Relaxed structures from a DFT study of As on Si's site next to Ga on Si's site in Si (Fd-3m)

They can include metastable forms and reference structures, such as a clean host or a free molecule. Learned potentials proposed many of the starting structures, and made any amorphous part.

A periodic cell (AsGaSi254), relaxed in HSE06:
256
Lattice="-10.8781 10.8781 10.8781 10.8781 -10.8781 10.8781 10.8781 10.8781 -10.8781" pbc="T T T"
Si 9.518 9.518 -9.517
Si 10.877 8.158 -8.158
Si 8.158 10.879 -8.159
Si 5.438 5.44 -5.44
Si 8.151 8.158 -5.446
Si 5.44 10.879 -5.438
Si 5.439 16.301 -5.424
Si 4.082 4.087 -4.071
Si 6.798 6.799 -4.08
Si 12.236 6.796 -4.081
Si 4.079 9.519 -4.079
Si 9.509 9.516 -4.09
Si 6.801 12.237 -4.076
Si 4.081 14.946 -4.07
Si 5.438 2.718 -2.719
Si 16.316 2.722 -2.718
Si 2.717 5.443 -2.715
Si 8.156 5.437 -2.721
Si 13.599 5.428 -2.73
Si 5.438 8.158 -2.72
Si 10.863 8.158 -2.735
Si 2.719 10.878 -2.719
Si 8.161 10.876 -2.718
Si 5.439 13.59 -2.712
Si 2.722 16.319 -2.722
Si 4.079 1.36 -1.357
Si 14.957 1.361 -1.36
Si 20.394 1.36 -1.356
Si 1.359 4.082 -1.356
Si 6.798 4.078 -1.36
Si 12.236 4.078 -1.362
Si 4.08 6.801 -1.358
Si 9.517 6.795 -1.363
Si 14.943 6.79 -1.369
Si 1.358 9.519 -1.36
Si 6.799 9.518 -1.36
Si 12.229 9.501 -1.379
Si 4.078 12.234 -1.356
Si 1.36 14.96 -1.362
Si -0.001 0 0.002
Si 5.438 -0.003 0.001
Si 10.877 0 -0.001
Si 16.317 0.002 0
Si 2.719 2.72 0.002
Si 8.151 2.712 0
Si 13.597 2.721 0
Si -0.003 5.441 0.001
Si 5.438 5.438 0
Si 10.863 5.423 0
Si 13.557 8.129 -0.03
Si 2.718 8.159 0
Si 8.157 8.155 -0.004
Si -0.002 10.878 0
Si 5.438 10.876 0.001
Si 10.881 10.861 -0.005
Si 2.719 13.598 -0.001
Si 8.157 13.596 0.001
Si 0.007 16.324 0
Si 12.229 6.779 1.343
Si 4.08 -1.361 1.361
Si 9.518 -1.359 1.36
Si 14.958 -1.359 1.359
Si 1.363 1.356 1.361
Si 6.795 1.356 1.361
Si 12.238 1.361 1.358
Si 17.677 1.361 1.36
Si -1.352 4.071 1.361
Si 4.079 4.08 1.361
Si 9.509 4.068 1.358
Si 14.958 4.081 1.359
Si 1.358 6.799 1.36
Si 6.799 6.799 1.36
Si 4.078 9.517 1.359
Si 9.512 9.518 1.359
Si 1.359 12.238 1.358
Si 6.796 12.238 1.36
Si -1.349 14.967 1.358
Si 4.078 14.958 1.36
Si 1.363 17.681 1.361
Si 5.439 -2.719 2.721
Si 10.878 -2.718 2.72
Si 16.316 -2.719 2.717
Si 2.721 -0.002 2.721
Si 8.158 0 2.72
Si 13.6 0.001 2.717
Si 0.005 2.714 2.72
Si 5.44 2.72 2.72
Si 10.878 2.719 2.719
Si 16.317 2.721 2.72
Si -2.709 5.428 2.718
Si 2.719 5.439 2.719
Si 8.161 5.44 2.717
Si 13.599 5.441 2.718
Si -0.002 8.158 2.72
Si 5.438 8.16 2.717
Si 10.881 8.153 2.702
Si 2.718 10.876 2.717
Si 8.154 10.878 2.719
Si 0 13.598 2.719
Si 5.437 13.598 2.72
Si 2.72 16.317 2.72
Si 4.079 -4.079 4.081
Si 9.516 -4.076 4.08
Si 14.957 -4.077 4.08
Si 1.36 -1.361 4.08
Si 6.799 -1.359 4.08
Si 12.241 -1.359 4.076
Si 17.673 -1.359 4.076
Si -1.358 1.358 4.08
Si 4.081 1.36 4.08
Si 9.52 1.36 4.078
Si 14.959 1.361 4.079
Si -4.077 4.077 4.081
Si 1.361 4.078 4.079
Si 6.801 4.082 4.078
Si 12.241 4.08 4.076
Si -1.358 6.796 4.081
Si 4.078 6.803 4.075
Si 9.522 6.802 4.08
Si 14.975 6.779 4.088
Si -4.06 9.501 4.088
Si 1.359 9.517 4.079
Si 6.796 9.518 4.08
Si 12.201 9.507 4.116
Si -1.361 12.234 4.076
Si 4.078 12.234 4.076
Si 9.507 12.24 4.082
Si 1.359 14.956 4.078
Si -1.363 17.674 4.078
Si 5.438 -5.438 5.442
Si 10.873 -5.433 5.444
Si 2.719 -2.72 5.441
Si 8.157 -2.719 5.442
Si 13.597 -2.718 5.44
Si 0 -0.001 5.439
Si 5.439 0 5.44
Si 10.883 0 5.434
Si -2.718 2.717 5.44
Si 2.72 2.719 5.439
Si 8.16 2.72 5.437
Si 13.598 2.719 5.439
Si 0.002 5.438 5.44
Si 5.439 5.446 5.432
Si 10.881 5.438 5.436
Si 2.719 8.158 5.44
Si 8.157 8.159 5.438
Si -5.434 10.86 5.436
Si 0 10.877 5.439
Si 5.437 10.878 5.44
Si -2.719 13.595 5.437
Si 2.719 13.592 5.434
Si -0.001 16.316 5.437
Si -2.704 8.158 5.454
Si 10.86 10.891 5.457
Si 9.515 -6.796 6.802
Si 6.794 -4.075 6.804
Si 12.237 -4.076 6.801
Si 4.08 -1.361 6.8
Si 9.526 -1.358 6.791
Si 1.363 1.356 6.8
Si 6.801 1.361 6.797
Si 12.239 1.36 6.797
Si -1.359 4.078 6.8
Si 4.081 4.089 6.788
Si 9.52 4.08 6.797
Si -4.076 6.795 6.8
Si 1.36 6.796 6.802
Si 6.799 6.8 6.798
Si 12.237 6.802 6.795
Si -6.799 9.518 6.805
Si -1.349 9.517 6.808
Si 4.078 9.518 6.799
Si 9.51 9.515 6.807
Si -4.083 12.239 6.795
Si 1.359 12.237 6.797
Si 6.795 12.238 6.801
Si 4.078 14.949 6.791
Si -1.361 14.956 6.798
Si 8.169 -0.002 8.148
Si 5.439 2.734 8.143
Si 10.873 -8.154 8.164
Si 8.155 -5.436 8.162
Si 5.436 -2.717 8.167
Si 10.875 -2.719 8.16
Si 2.721 -0.002 8.161
Si 0.002 2.717 8.158
Si 10.88 2.72 8.157
Si -2.718 5.437 8.161
Si 2.722 5.436 8.16
Si 8.16 5.441 8.157
Si -5.436 8.155 8.16
Si 0.007 8.158 8.166
Si 5.439 8.159 8.158
Si 10.879 8.159 8.16
Si -8.158 10.878 8.163
Si -2.721 10.876 8.156
Si 2.72 10.879 8.159
Si 8.154 10.88 8.163
Si -0.001 13.596 8.157
Si 6.795 -6.794 9.523
Si 9.513 -4.075 9.523
Si 6.807 -1.346 9.51
Si -1.356 1.361 9.522
Si 4.097 1.369 9.499
Si 9.52 1.361 9.516
Si -4.079 4.078 9.519
Si 1.358 4.075 9.522
Si 6.802 4.08 9.515
Si -6.799 6.799 9.518
Si -1.359 6.799 9.519
Si 4.079 6.799 9.518
Si 9.519 6.8 9.518
Si -9.519 9.518 9.521
Si -4.079 9.518 9.518
Si 1.363 9.519 9.522
Si 6.796 9.518 9.521
Si -1.363 12.237 9.516
Si 5.468 0.04 10.849
Si 8.157 -8.156 10.879
Si 5.436 -5.43 10.881
Si 8.15 -2.717 10.881
Si 2.737 2.717 10.873
Si 8.174 2.734 10.878
Si -5.439 5.438 10.879
Si 0.001 5.44 10.879
Si 5.443 5.44 10.874
Si -8.156 8.16 10.879
Si -2.719 8.158 10.879
Si 2.722 8.159 10.879
Si 8.159 8.159 10.878
Ga 4.142 -1.423 12.175
Si 9.517 -1.361 12.237
Si 1.324 1.396 12.227
Si 6.818 1.368 12.221
Si -1.368 4.087 12.235
Si 4.08 4.085 12.237
Si -4.082 6.801 12.237
Si 1.359 6.801 12.238
Si 6.799 6.799 12.238
Si 6.807 -4.088 12.252
Si 5.468 -2.749 13.638
As 2.705 0.014 13.612
Si 8.156 -0.002 13.596
Si -0.018 2.737 13.611
Si 5.444 2.717 13.58
Si -2.724 5.443 13.6
Si 2.72 5.444 13.597
Si 8.157 5.436 13.595
Si 4.09 1.396 14.993
Si -4.083 4.082 14.958
Si 1.357 4.091 14.96
Si 6.795 4.075 14.959
Si 2.737 -2.725 16.314
Si -2.726 2.724 16.322
Si 2.706 2.737 16.335
Si 1.357 1.362 17.688

A periodic cell (AsGaSi254), relaxed in DD-r2SCAN (8.5% exact exchange):
256
Lattice="-10.8755 10.8755 10.8755 10.8755 -10.8755 10.8755 10.8755 10.8755 -10.8755" pbc="T T T"
Si 9.515 9.516 -9.515
Si 10.874 8.156 -8.156
Si 8.156 10.876 -8.157
Si 8.149 8.156 -5.444
Si 5.438 10.876 -5.437
Si 5.437 16.299 -5.424
Si 4.081 4.086 -4.071
Si 6.796 6.797 -4.079
Si 12.233 6.795 -4.08
Si 4.078 9.517 -4.078
Si 9.507 9.514 -4.088
Si 6.799 12.234 -4.075
Si 4.08 14.944 -4.07
Si 5.437 2.718 -2.718
Si 16.312 2.721 -2.717
Si 2.716 5.442 -2.715
Si 8.154 5.436 -2.72
Si 13.596 5.428 -2.728
Si 5.437 8.157 -2.719
Si 10.861 8.157 -2.733
Si 2.718 10.875 -2.718
Si 8.159 10.873 -2.717
Si 5.437 13.588 -2.712
Si 2.721 16.315 -2.722
Si 4.078 1.36 -1.357
Si 14.953 1.361 -1.359
Si 20.389 1.36 -1.356
Si 1.358 4.081 -1.356
Si 6.796 4.077 -1.359
Si 12.233 4.077 -1.362
Si 4.078 6.799 -1.357
Si 9.515 6.794 -1.362
Si 14.939 6.79 -1.366
Si 1.358 9.517 -1.359
Si 6.797 9.516 -1.359
Si 12.227 9.499 -1.377
Si 4.077 12.231 -1.356
Si 1.36 14.957 -1.362
Si -0.001 0 0.002
Si 5.436 -0.002 0.001
Si 10.874 0 -0.001
Si 16.313 0.002 0
Si 2.718 2.719 0.002
Si 8.149 2.712 0
Si 13.594 2.72 0
Si -0.003 5.439 0.001
Si 5.437 5.437 0
Si 10.861 5.423 0
Si 13.558 8.131 -0.025
Si 2.717 8.157 0
Si 8.155 8.153 -0.003
Si 5.436 10.873 0.001
Si 10.878 10.858 -0.005
Si 2.718 13.595 -0.001
Si 8.155 13.593 0.001
Si 0.006 16.32 0
Si 12.227 6.779 1.343
Si 4.079 -1.36 1.361
Si 9.515 -1.358 1.359
Si 14.954 -1.358 1.359
Si 1.362 1.356 1.361
Si 6.793 1.356 1.361
Si 12.234 1.36 1.358
Si 17.672 1.361 1.36
Si -1.353 4.071 1.361
Si 4.078 4.079 1.361
Si 9.507 4.068 1.358
Si 14.954 4.08 1.359
Si 1.358 6.797 1.36
Si 6.797 6.797 1.359
Si 4.077 9.515 1.359
Si 9.51 9.516 1.359
Si 1.358 12.235 1.358
Si 6.794 12.236 1.36
Si -1.35 14.962 1.358
Si 4.077 14.954 1.36
Si 1.362 17.676 1.361
Si 5.437 -2.719 2.721
Si 10.875 -2.717 2.72
Si 16.312 -2.718 2.717
Si 2.72 -0.002 2.721
Si 8.156 0 2.72
Si 13.596 0.001 2.717
Si 0.004 2.714 2.719
Si 5.438 2.72 2.72
Si 10.875 2.719 2.718
Si 16.313 2.72 2.719
Si -2.71 5.428 2.717
Si 2.718 5.438 2.719
Si 8.159 5.439 2.717
Si 13.595 5.44 2.717
Si -0.002 8.156 2.719
Si 5.436 8.158 2.717
Si 10.878 8.151 2.702
Si 2.717 10.874 2.717
Si 8.151 10.875 2.719
Si 0 13.594 2.718
Si 5.436 13.595 2.72
Si 2.719 16.314 2.72
Si 4.077 -4.078 4.08
Si 9.513 -4.075 4.079
Si 14.953 -4.076 4.079
Si 1.359 -1.361 4.08
Si 6.797 -1.359 4.08
Si 12.238 -1.358 4.075
Si 17.669 -1.358 4.075
Si -1.359 1.358 4.079
Si 4.079 1.359 4.08
Si 9.517 1.36 4.077
Si 14.955 1.36 4.079
Si -4.076 4.077 4.08
Si 1.36 4.077 4.079
Si 6.799 4.081 4.078
Si 12.238 4.079 4.075
Si -1.359 6.795 4.08
Si 4.077 6.801 4.075
Si 9.52 6.801 4.08
Si -4.061 9.499 4.086
Si 1.358 9.515 4.079
Si 6.794 9.516 4.079
Si 12.2 9.505 4.113
Si -1.361 12.232 4.075
Si 4.076 12.232 4.075
Si 9.504 12.237 4.081
Si 1.359 14.952 4.077
Si -1.363 17.67 4.078
Si 5.436 -5.436 5.441
Si 10.871 -5.432 5.443
Si 16.312 -5.437 5.437
Si 2.718 -2.719 5.44
Si 8.154 -2.718 5.441
Si 13.593 -2.717 5.438
Si -0.001 -0.001 5.438
Si 5.438 0 5.44
Si 10.88 0 5.433
Si -2.718 2.717 5.439
Si 2.719 2.719 5.438
Si 8.157 2.72 5.436
Si 13.595 2.719 5.438
Si 0.001 5.436 5.439
Si 5.437 5.444 5.431
Si 10.878 5.437 5.435
Si 2.718 8.156 5.439
Si 8.155 8.157 5.437
Si -5.433 10.858 5.435
Si 0 10.875 5.438
Si 5.436 10.876 5.438
Si -2.719 13.592 5.435
Si 2.718 13.59 5.433
Si -0.002 16.312 5.436
Si -2.705 8.157 5.452
Si 10.859 10.888 5.454
Si 9.512 -6.794 6.801
Si 6.793 -4.074 6.802
Si 12.234 -4.075 6.8
Si 4.079 -1.36 6.799
Si 9.523 -1.358 6.79
Si 1.362 1.356 6.798
Si 6.799 1.361 6.796
Si 12.236 1.36 6.796
Si -1.359 4.077 6.798
Si 4.08 4.087 6.787
Si 9.517 4.079 6.796
Si -4.076 6.794 6.798
Si 1.36 6.795 6.801
Si 6.797 6.798 6.796
Si 12.233 6.801 6.793
Si -6.798 9.516 6.803
Si -1.35 9.514 6.806
Si 4.077 9.516 6.798
Si 9.508 9.513 6.805
Si -4.083 12.236 6.793
Si 1.359 12.234 6.796
Si 6.793 12.236 6.8
Si 4.076 14.947 6.79
Si -1.361 14.953 6.796
Si 8.166 -0.002 8.147
Si 5.437 2.733 8.142
Si 10.871 -8.152 8.162
Si 8.153 -5.434 8.16
Si 5.435 -2.716 8.166
Si 10.872 -2.718 8.159
Si 2.72 -0.002 8.16
Si 0.002 2.716 8.156
Si 10.877 2.72 8.156
Si -2.718 5.436 8.159
Si 2.721 5.435 8.158
Si 8.158 5.44 8.155
Si -5.435 8.153 8.158
Si 0.006 8.156 8.163
Si 5.437 8.157 8.156
Si 10.876 8.157 8.158
Si -8.157 10.875 8.162
Si -2.721 10.873 8.154
Si 2.719 10.876 8.157
Si 8.152 10.877 8.161
Si -0.002 13.592 8.156
Si 6.793 -6.793 9.52
Si 9.511 -4.074 9.52
Si 6.804 -1.346 9.509
Si -1.356 1.361 9.52
Si 4.095 1.367 9.499
Si 9.517 1.361 9.514
Si -4.079 4.077 9.517
Si 1.358 4.074 9.52
Si 6.8 4.079 9.513
Si -6.797 6.797 9.516
Si -1.359 6.797 9.517
Si 4.078 6.797 9.516
Si 9.517 6.798 9.516
Si -9.517 9.516 9.519
Si -4.079 9.516 9.516
Si 1.362 9.517 9.52
Si 6.795 9.516 9.518
Si -1.363 12.234 9.514
Si 8.154 -8.154 10.877
Si 5.435 -5.429 10.878
Si 8.147 -2.716 10.878
Si 5.463 0.036 10.85
Si 10.873 0 10.875
Si 2.736 2.716 10.871
Si 8.171 2.733 10.876
Si -5.438 5.437 10.876
Si 0.001 5.439 10.876
Si 5.441 5.439 10.872
Si -8.155 8.158 10.877
Si -2.719 8.157 10.876
Si 2.721 8.158 10.877
Si 8.157 8.157 10.876
Si 6.804 -4.086 12.249
Ga 4.141 -1.422 12.172
Si 9.514 -1.36 12.234
Si 1.324 1.394 12.224
Si 6.814 1.367 12.218
Si -1.368 4.086 12.232
Si 4.078 4.084 12.235
Si -4.081 6.799 12.235
Si 1.358 6.8 12.235
Si 6.797 6.797 12.235
Si 5.463 -2.745 13.631
As 2.707 0.011 13.606
Si 8.153 -0.002 13.593
Si -0.017 2.735 13.607
Si 5.442 2.716 13.577
Si -2.723 5.442 13.597
Si 2.719 5.442 13.594
Si 8.154 5.435 13.592
Si 4.095 -4.096 14.961
Si 4.089 1.394 14.989
Si -4.082 4.081 14.955
Si 1.357 4.089 14.956
Si 6.793 4.074 14.955
Si 2.736 -2.724 16.311
Si -2.725 2.723 16.318
Si 2.706 2.735 16.33
Si 1.357 1.362 17.684

A periodic cell (AsGaSi254), relaxed in r2SCAN:
256
Lattice="-10.8885 10.8885 10.8885 10.8885 -10.8885 10.8885 10.8885 10.8885 -10.8885" pbc="T T T"
Si 9.526 9.527 -9.526
Si 10.887 8.166 -8.166
Si 8.165 10.889 -8.166
Si 8.159 8.166 -5.451
Si 5.443 5.445 -5.445
Si 5.444 10.889 -5.443
Si 5.443 16.318 -5.43
Si 4.086 4.091 -4.075
Si 6.804 6.805 -4.084
Si 12.248 6.803 -4.084
Si 4.083 9.528 -4.083
Si 9.518 9.526 -4.093
Si 6.807 12.249 -4.08
Si 4.084 14.962 -4.074
Si 5.443 2.721 -2.721
Si 16.331 2.725 -2.72
Si 2.72 5.448 -2.718
Si 8.164 5.443 -2.723
Si 13.612 5.435 -2.732
Si 5.443 8.166 -2.722
Si 10.874 8.166 -2.736
Si 2.721 10.888 -2.722
Si 8.169 10.886 -2.72
Si 5.444 13.604 -2.715
Si 2.724 16.334 -2.725
Si 4.083 1.362 -1.358
Si 14.971 1.362 -1.361
Si 20.413 1.362 -1.358
Si 1.36 4.086 -1.358
Si 6.804 4.082 -1.361
Si 12.248 4.082 -1.363
Si 4.083 6.807 -1.359
Si 9.526 6.802 -1.364
Si 14.957 6.798 -1.368
Si 1.359 9.528 -1.361
Si 6.805 9.527 -1.361
Si 12.242 9.51 -1.378
Si 4.082 12.246 -1.357
Si 1.361 14.975 -1.363
Si -0.001 0 0.002
Si 5.443 -0.002 0.001
Si 10.887 0.001 -0.001
Si 16.332 0.002 0
Si 2.721 2.723 0.002
Si 8.159 2.715 0
Si 13.61 2.724 0
Si -0.003 5.446 0.001
Si 5.443 5.444 0
Si 10.874 5.43 0
Si 13.574 8.141 -0.025
Si 2.72 8.167 0
Si 8.165 8.163 -0.003
Si 5.443 10.886 0.001
Si 10.891 10.871 -0.005
Si 2.721 13.612 -0.001
Si 8.165 13.609 0.001
Si 0.006 16.339 0
Si 12.242 6.788 1.344
Si 4.083 -1.362 1.363
Si 9.526 -1.36 1.361
Si 14.972 -1.36 1.36
Si 1.364 1.358 1.363
Si 6.801 1.358 1.362
Si 12.249 1.362 1.36
Si 17.693 1.362 1.362
Si -1.355 4.076 1.363
Si 4.083 4.084 1.362
Si 9.518 4.073 1.359
Si 14.972 4.085 1.36
Si 1.359 6.805 1.362
Si 6.805 6.805 1.361
Si 4.081 9.527 1.36
Si 9.521 9.527 1.361
Si 1.359 12.25 1.36
Si 6.802 12.25 1.361
Si -1.352 14.98 1.359
Si 4.082 14.972 1.361
Si 1.364 17.697 1.362
Si 5.443 -2.722 2.724
Si 10.887 -2.72 2.723
Si 16.331 -2.721 2.72
Si 2.723 -0.002 2.724
Si 8.165 0 2.723
Si 13.612 0.001 2.72
Si 0.004 2.717 2.722
Si 5.444 2.723 2.723
Si 10.888 2.722 2.722
Si 16.333 2.724 2.723
Si -2.713 5.435 2.721
Si 2.721 5.445 2.722
Si 8.169 5.446 2.72
Si 13.612 5.447 2.721
Si -0.002 8.166 2.723
Si 5.443 8.167 2.72
Si 10.891 8.161 2.705
Si 2.72 10.887 2.72
Si 8.161 10.888 2.722
Si 0 13.611 2.722
Si 5.442 13.611 2.723
Si 2.722 16.333 2.723
Si 4.082 -4.083 4.085
Si 9.524 -4.08 4.084
Si 14.971 -4.081 4.084
Si 1.36 -1.362 4.084
Si 6.805 -1.361 4.085
Si 12.252 -1.36 4.08
Si 17.69 -1.36 4.08
Si -1.36 1.36 4.084
Si 4.084 1.361 4.084
Si 9.528 1.361 4.082
Si 14.973 1.362 4.083
Si -4.081 4.082 4.085
Si 1.362 4.082 4.084
Si 6.807 4.086 4.083
Si 12.252 4.084 4.08
Si -1.36 6.803 4.085
Si 4.082 6.809 4.08
Si 9.531 6.809 4.085
Si -4.066 9.51 4.091
Si 1.36 9.526 4.083
Si 6.802 9.527 4.084
Si 12.213 9.515 4.119
Si -1.362 12.246 4.08
Si 4.081 12.246 4.08
Si 9.516 12.252 4.086
Si 1.36 14.97 4.082
Si -1.365 17.691 4.083
Si 5.443 -5.443 5.447
Si 10.884 -5.439 5.449
Si 2.721 -2.722 5.446
Si 8.164 -2.721 5.447
Si 13.61 -2.72 5.445
Si -0.001 -0.001 5.444
Si 5.444 0 5.446
Si 10.893 0 5.44
Si -2.721 2.72 5.445
Si 2.722 2.722 5.444
Si 8.167 2.723 5.443
Si 13.611 2.722 5.445
Si 0.001 5.443 5.445
Si 10.89 5.443 5.442
Si 5.444 5.451 5.438
Si 2.721 8.166 5.445
Si 8.165 8.167 5.443
Si -5.439 10.871 5.442
Si 0 10.888 5.445
Si 5.442 10.889 5.445
Si -2.722 13.608 5.442
Si 2.721 13.606 5.44
Si -0.001 16.331 5.443
Si -2.708 8.167 5.458
Si 10.871 10.901 5.461
Si 9.524 -6.802 6.809
Si 6.801 -4.079 6.81
Si 12.248 -4.08 6.808
Si 4.084 -1.362 6.807
Si 9.534 -1.359 6.798
Si 1.364 1.358 6.806
Si 6.807 1.362 6.804
Si 12.25 1.361 6.804
Si -1.36 4.082 6.806
Si 4.084 4.092 6.796
Si 9.528 4.084 6.804
Si -4.081 6.802 6.806
Si 1.361 6.803 6.809
Si 6.805 6.806 6.805
Si 12.248 6.809 6.802
Si -6.806 9.527 6.811
Si -1.352 9.526 6.814
Si 4.082 9.527 6.806
Si 9.519 9.524 6.813
Si 1.36 12.248 6.804
Si -4.087 12.251 6.802
Si 6.801 12.25 6.808
Si -1.362 14.97 6.804
Si 4.081 14.965 6.798
Si 10.884 -8.162 8.172
Si 8.162 -5.441 8.17
Si 5.441 -2.72 8.175
Si 10.885 -2.721 8.168
Si 2.723 -0.002 8.169
Si 8.175 -0.002 8.157
Si 0.002 2.72 8.166
Si 5.443 2.736 8.152
Si 10.89 2.723 8.165
Si -2.721 5.443 8.169
Si 2.724 5.441 8.168
Si 8.167 5.446 8.165
Si -5.441 8.163 8.168
Si 0.006 8.166 8.173
Si 5.444 8.167 8.166
Si 10.889 8.167 8.168
Si -8.167 10.888 8.171
Si -2.724 10.886 8.164
Si 2.722 10.889 8.167
Si 8.162 10.89 8.171
Si -0.001 13.609 8.165
Si 6.801 -6.801 9.532
Si 9.522 -4.079 9.532
Si 6.812 -1.347 9.52
Si -1.358 1.362 9.531
Si 4.1 1.368 9.51
Si 9.528 1.362 9.525
Si -4.084 4.082 9.528
Si 1.359 4.079 9.531
Si 6.808 4.084 9.525
Si -6.806 6.805 9.528
Si -1.361 6.805 9.528
Si 4.083 6.805 9.528
Si 9.528 6.806 9.528
Si -9.529 9.527 9.53
Si -4.084 9.527 9.528
Si 1.364 9.528 9.531
Si 6.803 9.527 9.53
Si -1.365 12.249 9.525
Si 8.164 -8.164 10.89
Si 5.441 -5.436 10.891
Si 8.157 -2.72 10.891
Si 5.469 0.036 10.863
Si 10.886 0 10.888
Si 2.739 2.719 10.883
Si 8.18 2.736 10.889
Si -5.445 5.444 10.889
Si 0.001 5.445 10.889
Si 5.447 5.445 10.885
Si -8.165 8.167 10.89
Si -2.722 8.166 10.889
Si 2.724 8.167 10.89
Si 8.166 8.167 10.889
Ga 4.147 -1.426 12.185
Si 9.525 -1.362 12.249
Si 1.325 1.397 12.237
Si 6.822 1.368 12.233
Si -1.369 4.091 12.247
Si 4.083 4.089 12.25
Si -4.086 6.807 12.249
Si 1.36 6.808 12.25
Si 6.805 6.805 12.25
Si 6.812 -4.091 12.264
Si 5.469 -2.748 13.647
As 2.712 0.01 13.62
Si 8.163 -0.002 13.609
Si -0.017 2.738 13.623
Si 5.449 2.719 13.594
Si -2.727 5.448 13.613
Si 2.722 5.449 13.611
Si 8.164 5.441 13.609
Si 4.1 -4.101 14.979
Si 4.095 1.397 15.007
Si -4.087 4.086 14.972
Si 1.358 4.094 14.974
Si 6.801 4.079 14.973
Si 2.739 -2.728 16.33
Si -2.728 2.726 16.337
Si 2.709 2.739 16.349
Si 1.358 1.363 17.705
